Relaxed structures from a DFT study of one HF molecule on free-standing graphene with a divacancy whose 4 rim atoms are replaced by O

They can include metastable forms, forms that only their symmetry keeps from distorting, and reference structures, such as a clean host or a free molecule. Many lattices were held, and may come from another functional. Learned potentials proposed many of the starting structures, and made any amorphous part.

A sheet (66 C, 1 F, 1 H and 4 O atoms), relaxed in r2SCAN+rVV10:
72
Lattice="14.7365 0 0 -7.3683 12.7622 0 0 0 14" pbc="T T F"
C 11.685 0.3 5.892
O 1.849 0.406 5.906
C 4.271 0.367 5.906
C 6.747 0.355 5.907
C 9.221 0.351 5.904
C 11.748 1.723 5.896
O -0.58 1.812 5.879
C 1.835 1.794 5.902
C 4.293 1.794 5.908
C 6.761 1.773 5.908
C 9.239 1.762 5.904
C 0.623 2.491 5.896
C 3.063 2.497 5.907
C 5.523 2.484 5.909
C 7.995 2.475 5.907
C 10.486 2.452 5.902
C 12.949 2.489 5.894
C -1.823 3.886 5.9
C 0.624 3.907 5.902
C 3.068 3.911 5.908
C 5.528 3.903 5.91
C 7.99 3.893 5.908
C 10.46 3.877 5.904
C -0.6 4.619 5.902
C 1.846 4.617 5.907
C 4.302 4.611 5.909
C 6.758 4.604 5.909
C 9.22 4.598 5.907
C 11.673 4.598 5.904
C -3.073 6.023 5.906
C -0.616 6.029 5.905
C 1.837 6.035 5.908
C 4.295 6.027 5.91
C 6.75 6.02 5.908
C 9.212 6.017 5.906
C -1.851 6.745 5.906
C 0.611 6.743 5.907
C 3.066 6.736 5.909
C 5.524 6.728 5.909
C 7.976 6.734 5.907
C 10.433 6.738 5.906
C 5.514 8.147 5.906
C 7.96 8.144 5.904
C -4.312 8.164 5.905
C -1.859 8.164 5.906
C 0.602 8.158 5.908
C 3.059 8.152 5.908
C -3.099 8.885 5.906
C -0.63 8.87 5.907
C 1.833 8.859 5.907
C 4.292 8.852 5.906
C 6.736 8.858 5.903
C 9.184 8.876 5.902
C -5.584 10.271 5.9
C -3.123 10.309 5.906
C -0.634 10.287 5.907
C 1.837 10.278 5.905
C 4.296 10.266 5.9
C 6.732 10.273 5.897
C -4.385 11.037 5.904
C -1.878 11 5.906
C 0.599 10.99 5.906
C 3.066 10.969 5.901
C 5.522 10.974 5.893
O 7.94 10.954 5.892
C -1.86 12.412 5.906
C 0.614 12.408 5.906
C 3.09 12.395 5.9
O 5.507 12.356 5.874
C -4.32 12.459 5.905
H -6.913 12.536 7.224
F -7.155 12.637 8.126

A sheet (66 C, 1 F, 1 H and 4 O atoms), relaxed in r2SCAN+rVV10:
72
Lattice="14.7365 0 0 -7.3683 12.7622 0 0 0 14" pbc="T T F"
F -7.143 12.621 5.873
H -6.926 12.503 6.779
C 11.687 0.304 8.112
O 1.851 0.41 8.108
C 4.273 0.371 8.104
C 6.749 0.358 8.102
C 9.223 0.354 8.103
C 11.75 1.727 8.11
O -0.578 1.816 8.127
C 1.837 1.797 8.107
C 4.295 1.798 8.102
C 6.763 1.777 8.101
C 9.241 1.766 8.103
C 0.625 2.494 8.112
C 3.065 2.501 8.103
C 5.524 2.488 8.101
C 7.996 2.479 8.101
C 10.488 2.456 8.105
C 12.951 2.493 8.112
C -1.822 3.89 8.106
C 0.626 3.91 8.105
C 3.07 3.914 8.101
C 5.529 3.907 8.1
C 7.992 3.897 8.101
C 10.462 3.88 8.103
C -0.598 4.623 8.105
C 1.847 4.62 8.101
C 4.303 4.615 8.1
C 6.76 4.608 8.1
C 9.222 4.601 8.102
C 11.675 4.602 8.103
C -3.071 6.027 8.102
C -0.614 6.033 8.102
C 1.838 6.038 8.1
C 4.296 6.03 8.099
C 6.751 6.024 8.1
C 9.213 6.021 8.102
C -1.85 6.749 8.102
C 0.612 6.746 8.101
C 3.067 6.74 8.099
C 5.525 6.732 8.1
C 7.978 6.738 8.101
C 10.434 6.742 8.102
C 7.961 8.147 8.103
C -4.311 8.168 8.103
C -1.858 8.168 8.102
C 0.604 8.162 8.101
C 3.06 8.155 8.1
C 5.516 8.15 8.102
C -3.097 8.889 8.102
C -0.628 8.873 8.101
C 1.834 8.863 8.101
C 4.293 8.856 8.102
C 6.737 8.862 8.104
C 9.186 8.88 8.104
C -5.582 10.275 8.105
C -3.122 10.313 8.102
C -0.632 10.291 8.102
C 1.839 10.282 8.103
C 4.297 10.269 8.107
C 6.733 10.277 8.108
C -4.383 11.042 8.104
C -1.876 11.004 8.102
C 0.601 10.993 8.102
C 3.068 10.973 8.106
C 5.523 10.978 8.112
O 7.941 10.958 8.109
C -1.858 12.416 8.103
C 0.615 12.412 8.102
C 3.091 12.399 8.107
O 5.509 12.359 8.127
C -4.319 12.463 8.105
